Relaxed structures: amorphous Si24Ge15Ag5Se56

A learned potential made each cell by melting and quenching, and DFT then relaxed it at 0 K.

A cell of the glass, with its volume free (Ag4Ge15Se55Si24), relaxed in r2SCAN+rVV10:
98
Lattice="13.985 0 0 0 13.985 0 0 0 13.985" pbc="T T T"
Se 9.38 3.812 0.018
Se 12.583 8.443 0.035
Se 11.801 12.353 0.017
Si 4.649 0.748 0.223
Se 2.273 9.569 0.335
Se 0.035 1.214 0.352
Se 5.035 12.518 0.417
Ge 2.125 2.608 0.469
Ag 0.902 4.868 0.452
Si 10.845 5.485 0.47
Si 5.292 6.692 0.472
Se 8.394 10.444 0.712
Se 6.138 4.683 0.887
Ag 10.239 1.685 1.349
Ge 0.113 12.907 1.347
Si 10.261 11.51 1.542
Se 9.409 7.035 1.689
Se 12.608 4.891 1.831
Se 8.998 13.479 1.926
Ge 12.514 2.356 1.995
Se 3.664 1.605 2.074
Ge 8.246 4.674 2.145
Se 4.938 8.154 2.193
Se 11.507 10.165 2.833
Se 1.504 6.765 3.334
Se 0.912 10.391 3.536
Se 12.979 13.483 3.584
Si 3.741 7.067 3.786
Se 4.493 4.909 3.908
Si 8.212 13.642 4.112
Se 7.311 1.764 4.152
Ge 13.528 2.002 4.338
Se 6.711 11.942 4.276
Si 0.579 8.42 4.643
Se 11.005 2.688 4.731
Se 3.437 12.689 4.827
Se 12.426 7.692 4.988
Si 13.962 11.915 5.012
Si 11.228 9.674 5.072
Se 4.161 8.532 5.478
Se 9.173 9.313 5.763
Se 9.642 13.158 5.782
Si 5.448 12.952 5.894
Si 6.102 1.276 6.063
Se 3.997 2.165 6.111
Si 4.015 4.45 6.081
Se 13.926 4.581 6.053
Si 10.728 1.127 6.294
Si 2.078 8.562 6.423
Si 1.823 12.365 6.421
Se 12.399 11.08 6.455
Si 1.93 4.881 7.142
Se 12.756 0.945 7.188
Se 9.076 5.419 7.323
Se 5.278 5.767 7.497
Se 1.883 10.417 7.719
Se 1.84 13.913 8.01
Si 7.024 2.11 8.106
Ge 12.719 4.23 8.1
Se 1.853 6.994 8.084
Se 5.229 12.25 8.054
Se 9.438 1.746 8.286
Ge 7.099 4.5 8.318
Ge 9.521 9.303 8.345
Si 10.378 3.936 8.445
Se 6.967 8.922 8.384
Se 2.259 3.442 8.904
Se 12.398 6.568 8.864
Se 9.079 11.769 8.987
Si 6.987 11.096 9.057
Ge 13.578 13.336 9.052
Si 0.163 3.206 9.796
Se 5.9 1.355 9.872
Ag 3.406 7.906 10.22
Ge 3.929 10.411 10.273
Ag 6.119 7.623 10.491
Se 11.884 10.491 10.532
Se 7.148 5.065 10.649
Se 13.756 1.225 10.732
Se 10.517 4.031 10.742
Ge 4.447 5.538 10.667
Si 12.168 5.676 10.907
Se 6.014 11.399 11.126
Se 1.014 8.248 11.276
Se 2.3 11.911 11.336
Ge 5.468 3.189 11.632
Se 0.118 4.665 11.618
Se 9.54 7.92 11.899
Si 1.268 10.241 12.42
Se 3.221 1.449 12.54
Ge 12.845 10.458 12.519
Si 11.435 6.97 12.717
Se 3.592 5.938 13.166
Se 6.365 8.274 13.161
Ge 7.124 13.027 13.222
Se 6.732 1.511 13.604
Ge 1.315 7.402 13.635
Si 8.558 8.296 13.897

A cell of the glass, with its volume free (Ag6Ge15Se57Si24), relaxed in r2SCAN+rVV10:
102
Lattice="14.01 0 0 0 14.01 0 0 0 14.01" pbc="T T T"
Si 1.005 8.478 0.021
Ag 6.597 5.828 0.105
Se 5.628 1.986 0.191
Se 3.298 5.382 0.357
Se 2.616 10.02 0.382
Se 4.693 12.287 0.366
Se 10.11 5.547 0.583
Se 13.47 2.588 0.93
Ge 11.716 9.788 0.938
Si 6.305 8.063 1.169
Se 7.779 13.383 1.214
Se 0.154 12.861 1.337
Se 10.86 0.336 1.394
Ge 12.318 5.282 1.815
Se 8.174 9.067 1.898
Se 2.473 1.305 2.047
Si 6.92 1.335 1.973
Si 12.958 0.719 2.137
Se 8.555 2.931 2.341
Si 0.41 8.23 2.314
Ge 6.917 4.82 2.367
Si 3.483 6.243 2.437
Se 12.139 7.9 2.473
Si 12.958 11.25 2.5
Se 4.733 8.194 2.819
Ge 4.662 4.377 3.431
Se 1.389 6.473 3.413
Se 0.739 10.133 3.51
Si 3.822 2.113 3.619
Se 11.111 11.571 3.728
Se 5.808 0.975 3.913
Ge 1.668 13.923 4.013
Se 11.53 4.627 4.09
Se 7.777 6.185 4.224
Se 13.336 0.967 4.313
Ge 10.395 6.658 4.57
Se 8.631 13.608 5.225
Se 5.262 11.671 5.383
Se 8.135 9.749 5.474
Se 2.788 1.644 5.588
Se 4.685 5.087 5.711
Ge 11.071 13.145 5.746
Ge 5.779 9.187 5.923
Si 7.444 11.853 6.002
Si 6.925 5.041 6.064
Ge 0.227 7.028 6.122
Se 1.043 4.677 6.208
Se 8.014 3.092 6.419
Ag 4.495 13.91 6.699
Se 13.255 10.189 6.858
Se 2.315 8.024 7.113
Se 9.798 6.736 7.308
Ge 6.099 1.852 7.557
Se 10.416 11.274 7.568
Se 11.713 3.426 7.696
Se 2.383 11.785 7.818
Si 13.794 4.375 8.003
Si 1.223 9.788 7.956
Ge 7.462 6.049 8.167
Se 7.016 12.159 8.311
Se 4.801 3.808 8.64
Si 11.12 5.411 8.632
Se 6.51 8.186 8.715
Se 13.171 6.449 8.844
Ag 9.003 9.045 8.772
Si 12.559 10.817 8.964
Si 9.135 12.43 9.06
Se 9.743 0.615 9.304
Se 13.161 13.077 9.34
Se 3.805 0.387 9.352
Se 0.99 3.058 9.421
Ge 7.967 4.1 9.785
Si 3.084 12.322 9.915
Se 0.396 9.677 10.05
Ge 6.059 1.242 10.114
Se 11.037 9.509 10.385
Si 11.544 0.067 10.627
Se 10.185 5.098 10.691
Si 5.056 3.291 10.876
Se 2.674 6.499 10.86
Se 4.37 10.679 10.861
Si 1.682 4.421 11.077
Si 9.722 11.286 11.061
Ag 7.426 8.477 11.153
Se 6.394 5.021 11.581
Se 7.074 13.653 11.583
Se 12.433 1.79 11.779
Se 1.795 12.848 11.822
Se 3.124 2.946 12.082
Ag 9.855 7.043 12.327
Se 10.96 12.701 12.364
Se 0.036 5.061 12.558
Se 8.144 10.701 12.576
Si 3.344 11.44 12.752
Ag 13.497 11.82 12.774
Si 1.774 6.503 12.991
Se 13.087 9.147 13.009
Se 5.603 8.107 13.097
Si 6.187 13.838 13.643
Ge 9.278 3.381 13.805
Ge 9.467 9.008 13.824
Si 11.411 2.077 13.948

A cell of the glass, with its volume free (Ag4Ge15Se55Si24), relaxed in r2SCAN+rVV10:
98
Lattice="13.8992 0 0 0 13.8992 0 0 0 13.8992" pbc="T T T"
Se 3.888 13.034 0.1
Ge 11.001 4.114 0.23
Se 4.237 5.639 0.204
Ag 0.045 12.874 0.548
Ge 8.614 3.531 0.63
Se 11.134 12.284 0.618
Si 2.055 5.443 0.825
Se 13.854 1.454 0.916
Se 7.75 11 0.9
Se 4.869 2.517 1.006
Se 1.497 7.671 1.023
Se 4.425 9.519 1.071
Se 9.083 1.276 1.38
Ag 6.808 5.091 1.389
Se 12.139 5.537 1.836
Se 1.639 4.153 2.617
Se 10.943 9.072 2.634
Si 10.796 11.344 2.718
Si 3.455 2.702 2.825
Si 7.138 10.606 3.043
Ge 3.175 11.741 3.279
Se 2.486 0.842 3.614
Se 7.368 8.376 3.57
Se 3.57 7.507 3.818
Se 8.877 11.978 3.837
Se 9.672 3.976 3.943
Se 6.464 5.198 3.93
Se 0.064 8.137 4.085
Ag 4.814 13.807 4.148
Se 12.496 11.803 4.184
Si 5.08 3.406 4.437
Se 5.426 11.309 4.393
Se 12.68 1.797 4.462
Se 6.691 1.719 4.58
Si 12.159 9.536 4.604
Si 5.661 7.238 4.726
Ge 11.523 5.523 4.756
Si 10.627 2.472 5.253
Se 1.993 11.603 5.435
Si 1.94 7.781 5.453
Se 9.746 6.928 5.64
Se 9.552 0.66 6.016
Se 1.311 3.841 6.081
Si 10.477 9.004 6.272
Ge 8.47 10.582 6.337
Ge 13.301 2.47 6.64
Se 4.485 3.455 6.642
Si 2.554 9.745 6.633
Si 6.399 2.234 6.862
Si 1.326 5.981 6.915
Se 5.984 6.865 6.926
Se 11.295 3.652 7.225
Se 13.173 6.499 7.71
Ge 6.634 9.072 7.675
Se 7.919 3.521 7.835
Se 4.424 10.186 7.877
Se 6.118 0.23 8.043
Se 13.234 0.514 8.021
Se 0.716 9.972 8.026
Se 9.743 12.035 8.05
Se 2.738 0.703 8.185
Ge 9.56 1.687 8.291
Se 11.154 8.712 8.494
Se 2.568 6.623 8.752
Si 0.64 7.876 8.959
Si 0.947 1.226 9.488
Si 10.4 10.533 9.593
Ag 8.244 13.514 9.621
Si 4.421 0.415 9.676
Se 8.26 6.297 9.702
Se 0.699 3.468 9.839
Si 7.386 8.411 9.982
Se 4.35 12.161 10.361
Se 11.896 11.634 10.98
Se 13.861 8.22 11.066
Se 8.789 9.899 11.084
Ge 0.574 10.636 11.155
Se 4.635 2.033 11.313
Se 0.964 -0.001 11.417
Se 3.892 8.106 11.559
Si 8.656 5.578 11.83
Si 0.146 3.256 12.048
Se 8.188 3.382 12.038
Si 6.171 8.263 11.967
Se 10.975 5.652 12.143
Se 7.617 13.539 12.111
Ge 5.564 12.382 12.383
Se 0.738 5.365 12.794
Si 1.411 1.621 13.033
Ge 12.11 2.132 13.081
Ge 11.764 10.148 13.137
Ge 9.893 0.345 13.201
Si 3.702 1.273 13.328
Se 7.518 6.935 13.36
Ge 6.04 10.194 13.351
Se 0.298 10.5 13.673
Ge 12.652 7.017 13.84
Si 3.51 7.816 13.8

A cell of the glass, with its volume free (Ag6Ge15Se57Si24), relaxed in r2SCAN+rVV10:
102
Lattice="13.8735 0 0 0 13.8735 0 0 0 13.8735" pbc="T T T"
Ge 9.295 13.236 0.258
Si 1.131 0.367 0.381
Ge 0.273 6.725 0.385
Se 12.843 8.83 0.436
Se 7.017 12.396 0.433
Si 3.216 3.177 0.501
Ge 2.733 7.33 0.486
Se 8.354 1.621 0.862
Se 1.234 12.016 1.124
Ge 9.448 3.877 1.716
Se 9.544 10.068 1.704
Se 1.646 2.125 1.792
Se 12.184 3.432 1.774
Se 4.116 4.78 1.833
Ge 10.997 12.144 1.842
Si 13.038 5.519 2.215
Si 7.845 11.418 2.308
Se 2.802 8.786 2.464
Si 12.723 8.571 2.703
Ge 6.379 4.012 2.81
Se 11.204 6.777 2.84
Se 4.394 0.106 2.898
Si 8.012 1.112 3.129
Se 7.124 6.447 3.198
Se 6.145 10.419 3.493
Si 0.976 7.907 3.55
Ag 4.787 7.731 3.706
Se 8.971 12.93 3.711
Ge 11.693 1.981 3.849
Se 0.794 5.642 3.881
Se 9.228 2.834 4.08
Se 12.113 10.236 4.145
Si 5.902 1.138 4.249
Se 0.394 13.714 4.352
Ge 4.382 12.23 4.552
Se 5.552 3.232 5.006
Ag 1.894 11.649 5.114
Ag 10.706 5.766 5.266
Si 7.51 7.045 5.391
Se 9.061 8.777 5.407
Se 1.447 9.032 5.523
Se 1.96 2.848 5.65
Se 12.292 3.588 5.703
Ag 12.47 12.656 5.92
Ge 6.997 10.176 5.996
Se 6.049 13.465 5.953
Si 13.116 9.361 6.052
Si 0.751 1.013 6.272
Se 5.661 8.017 6.294
Se 10.483 0.555 6.474
Se 8.355 5.25 6.515
Se 12.269 7.377 6.785
Se 2.763 6.196 6.874
Si 12.447 1.689 7.041
Si 2.193 4.101 7.571
Se 1.978 13.533 7.645
Se 12.841 10.827 7.67
Ge 10.427 8.808 7.751
Ge 9.352 6.5 8.368
Ag 5.875 0.252 8.482
Se 7.223 2.561 8.595
Se 9.774 11.921 8.555
Se 3.958 3.358 8.707
Se 0.207 4.292 8.7
Se 2.338 9.51 8.742
Si 10.167 0.29 8.779
Si 2.423 7.278 8.894
Se 10.655 4.656 9.121
Ge 3.54 0.991 9.2
Se 12.19 1.302 9.348
Se 6.886 9.844 9.331
Ag 0.228 13.242 9.683
Si 8.408 1.354 9.963
Si 0.644 6.168 10.001
Se 7.545 6.301 10.114
Se 4.283 6.962 10.189
Si 8.391 11.392 10.284
Se 12.634 7.48 10.461
Ge 4.027 9.428 10.679
Se 1.705 1.391 10.814
Se 7.108 13.298 10.758
Si 11.487 5.584 11.038
Si 7.542 8.518 11.14
Se 13.671 11.397 11.466
Se 9.33 2.663 11.69
Se 9.386 9.794 11.651
Si 8.367 4.8 11.873
Se 10.257 13.146 11.934
Se 12.738 3.909 11.981
Se 3.561 12.255 12.082
Si 0.589 5.397 12.236
Se 2.588 4.298 12.432
Se 2.1 9.008 12.518
Si 2.765 0.477 12.575
Se 10.019 6.172 12.704
Si 1.654 11.232 12.85
Ge 4.805 6.341 12.864
Se 6.226 8.537 12.931
Se 6.731 4.6 13.317
Ge 12.208 12.299 13.261
Se 4.597 1.643 13.356
Se 12.902 0.748 13.549

A cell of the glass, with its volume free (Ag4Ge15Se55Si24), relaxed in r2SCAN+rVV10:
98
Lattice="13.88 0 0 0 13.88 0 0 0 13.88" pbc="T T T"
Se 10.476 1.149 0.312
Se 10.524 11.203 0.33
Ge 1.89 11.205 0.376
Se 11.244 5.366 0.662
Ag 7.748 11.549 0.695
Ge 6.915 7.415 0.83
Ge 11.243 7.93 0.827
Ge 7.159 1.452 1.198
Se 13.361 13.067 1.438
Se 4.686 2.405 1.459
Se 2.572 6.382 1.648
Ge 13.411 4.807 1.757
Si 3.669 8.43 1.785
Ge 4.098 13.87 1.987
Ge 0.363 1.448 2.143
Se 9.117 7.364 2.126
Ge 7.633 9.495 2.365
Se 6.437 13.284 2.481
Se 12.071 2.732 2.836
Se 7.223 4.574 2.893
Si 5.681 8.095 2.904
Se 1.961 9.621 2.875
Se 13.101 6.918 3.358
Si 1.467 7.425 3.356
Si 5.639 3.035 3.511
Se 11.383 11.915 3.871
Se 8.977 1.184 3.986
Si 5.873 6.069 4.114
Ag 2.973 13.669 4.221
Se 0.524 0.602 4.504
Se 4.246 4.476 4.639
Ag 8.637 8.441 4.64
Si 6.77 1.286 4.783
Si 12.232 3.47 5.003
Se 7.796 11.332 4.985
Se 10.344 4.795 5.104
Si 13.002 12.812 5.166
Se 2.216 7.201 5.456
Se 4.458 11.858 5.515
Si 9.266 2.776 5.556
Se 0.394 4.14 5.592
Ge 10.051 11.225 5.773
Se 7.352 6.504 5.936
Si 6.464 13.044 5.858
Ge 13.726 6.655 5.986
Se 0.534 11.226 6.038
Se 10.706 8.972 6.227
Se 3.584 1.365 6.586
Se 7.321 2.73 6.628
Se 11.283 2.207 6.793
Si 11.907 13.823 6.959
Ag 1.219 2.131 7.237
Si 4.049 13.202 7.388
Se 10.081 12.725 7.656
Si 6.802 7.701 7.897
Se 4.603 8.266 8.035
Se 6.227 13.289 8.14
Se 3.698 4.486 8.197
Se 7.582 9.905 8.172
Si 0.635 12.066 8.17
Se 13.59 0.294 8.492
Se 11.878 6.461 8.829
Ge 10.366 8.623 8.783
Se 9.049 4.548 8.891
Se 1.55 7.569 8.991
Se 2.749 12.115 8.994
Si 3.612 6.55 9.136
Se 13.058 10.582 9.124
Ge 8.528 6.879 9.318
Se 0.196 3.839 9.414
Si 13.859 6.117 9.742
Se 5.956 2.405 10.215
Se 9.407 1.323 10.268
Si 4.308 3.965 10.343
Si 8.105 3.239 10.436
Si 7.173 10.274 10.425
Se 5.379 11.585 10.875
Se 9.037 11.561 10.912
Se 4.517 6.067 11.199
Si 12.799 11.079 11.36
Si 0.885 3.774 11.6
Se 12.451 13.332 11.624
Se 2.912 2.777 11.767
Ge 8.328 6.838 11.831
Se 6.731 8.657 11.897
Si 10.635 10.378 12.018
Se 0.3 6.019 12.073
Ge 11.802 4.639 12.191
Se 10.559 8.092 12.212
Se 0.66 10.065 12.358
Si 8.927 1.398 12.496
Se 8.467 3.674 12.679
Se 7.092 0.178 12.943
Se 13.338 2.718 12.976
Ge 5.469 11.273 13.318
Se 3.733 13.134 13.523
Se 3.695 9.375 13.559
Si 11.717 13.165 13.771

A cell of the glass, with its volume free (Ag6Ge15Se57Si24), relaxed in r2SCAN+rVV10:
102
Lattice="13.9144 0 0 0 13.9144 0 0 0 13.9144" pbc="T T T"
Se 10.996 3.922 0.094
Ag 7.317 13.033 0.058
Ge 3.261 8.088 0.2
Ge 13.732 5.914 0.969
Se 12.482 1.017 1.145
Ge 11.688 10.273 1.114
Se 10.857 8.002 1.307
Ge 6.39 2.931 1.485
Ag 0.862 0.116 1.809
Se 1.848 6.887 1.816
Si 4.441 11.753 1.816
Ge 4.309 1.223 1.984
Se 10.008 11.717 2.004
Se 8.399 1.524 2.211
Se 2.969 3.194 2.235
Ge 11.618 3.012 2.323
Se 6.599 12.109 2.437
Se 3.775 9.75 2.46
Se 8.786 5.051 2.563
Se 7.892 8.478 3.045
Se 13.243 10.535 2.954
Se 3.024 13.271 2.979
Se 13.501 4.227 3.185
Ge 1.152 2.256 3.418
Si 9.476 3.084 3.545
Ge 6.402 0.443 3.733
Si 11.375 11.528 3.813
Si 8.902 6.804 4.077
Ge 5.799 9.285 4.284
Se 11.861 13.71 4.396
Se 11.187 6.914 4.545
Se 4.432 7.095 4.543
Se 5.736 2.988 5.073
Se 0.883 7.816 5.384
Se 8.295 12.993 5.589
Se 10.408 10.534 5.665
Si 1.931 2.326 5.81
Se 7.856 5.798 5.813
Se 4.881 13.405 5.781
Si 10.231 0.3 5.934
Ge 9.456 2.565 5.952
Si 3.06 8.127 6.003
Si 4.212 1.704 6.145
Se 3.538 10.357 6.11
Se 1.688 4.473 6.156
Ag 4.276 4.95 6.181
Si 11.344 8.51 6.158
Se 11.614 3.603 6.55
Se 0.567 0.864 7.033
Si 13.541 8.734 7.049
Si 6.739 0.026 7.136
Se 7.038 9.256 7.083
Si 8.11 7.221 7.558
Se 13.899 10.921 7.631
Ge 7.488 2.363 7.74
Si 12.484 1.862 7.828
Si 4.838 9.505 7.796
Se 11.219 13.884 7.989
Se 10.24 7.923 8.107
Se 3.628 7.605 8.203
Ge 5.706 4.345 8.325
Se 4.476 1.716 8.382
Ag 10.333 5.076 8.447
Si 6.617 12.477 8.96
Se 7.76 5.752 9.215
Se 13.661 7.8 9.154
Ag 2.065 1.345 9.264
Se 4.889 11.081 9.433
Se 8.781 11.939 9.375
Se 1.078 3.809 9.658
Si 13.864 10.006 9.742
Se 8.924 2.044 9.822
Si 12.937 2.896 9.903
Se 4.935 4.102 10.68
Se 11.587 4.499 10.696
Se 1.937 10.504 10.748
Se 12.038 11.036 10.734
Se 6.162 13.84 10.721
Si 8.457 13.871 10.652
Se 5.74 8.032 10.888
Ge 0.228 5.407 11.408
Ge 0.969 13.196 11.446
Se 12.696 1.22 11.545
Si 4.782 6.1 11.704
Se 2.61 6.678 11.94
Se 9.251 6.743 12.031
Se 2.654 1.099 12.077
Si 7.205 7.641 12.558
Si 11.823 9.777 12.634
Se 9.498 13.391 12.601
Se 13.57 8.346 12.766
Ge 1.518 9.993 13.15
Se 6.213 1.763 13.21
Si 9.9 8.542 13.242
Si 12.793 2.599 13.361
Se 0.768 3.845 13.443
Se 7.876 9.643 13.42
Ag 9.536 1.843 13.52
Se 4.456 12.119 13.454
Si 4.27 0.534 13.564
Se 0.456 12.205 13.687
Se 5.954 6.111 13.751
